Relaxed point defects in Th2HgTe (Fm-3m)

Each is one defect in a periodic cell, named by the atoms that it adds and removes. Nearby atoms may have rearranged, and its site needn't be the most stable one. Unless it was free, the lattice is the bulk crystal's, which may come from another functional.

One Hg vacancy (Hg11Te12Th24), relaxed in r2SCAN+rVV10:
47
Lattice="7.6549 0 7.6549 0 -7.6549 -7.6549 7.6549 7.6549 -7.6549" pbc="T T T"
Te 7.682 0.027 -11.862
Th 5.754 -1.901 -9.585
Th 9.552 1.897 -9.552
Th 9.484 -1.886 -9.484
Th 5.769 1.83 -9.484
Hg 3.863 -3.792 -7.66
Te 3.827 0 -7.655
Te 11.862 0.027 -7.682
Hg 7.716 0.061 -7.716
Te 7.682 4.207 -7.682
Th 5.861 -1.794 -5.861
Th 9.585 -1.901 -5.754
Th 9.484 1.83 -5.769
Th 5.754 1.93 -5.754
Th 2.126 -5.529 -5.558
Th 5.631 5.631 -5.631
Th 13.184 2.096 -5.529
Th 9.751 5.529 -5.529
Te 3.99 -3.665 -3.99
Hg 7.66 -3.792 -3.863
Hg 3.863 0.005 -3.863
Hg 0 -3.827 -3.827
Te 7.655 0 -3.827
Hg 11.447 -0.005 -3.792
Te 3.827 3.827 -3.827
Hg 7.65 3.792 -3.792
Te 11.319 3.665 -3.665
Th 5.558 -5.529 -2.126
Th 2.126 -2.096 -2.126
Th 13.184 5.529 -2.096
Th 2.024 2.024 -2.024
Th 9.556 -1.93 -1.901
Th 5.825 -1.83 -1.886
Th 5.725 1.901 -1.901
Th 9.449 1.794 -1.794
Te 7.628 -4.207 0.027
Hg 3.827 -3.827 0
Te 3.448 -0.027 0.027
Te 7.655 3.827 0
Hg 11.447 3.792 0.005
Hg 7.594 -0.061 0.061
Th 9.541 -1.83 1.83
Th 5.825 1.886 1.83
Th 5.758 -1.897 1.897
Th 9.556 1.901 1.93
Hg 3.827 0 3.827
Te 7.628 -0.027 4.207
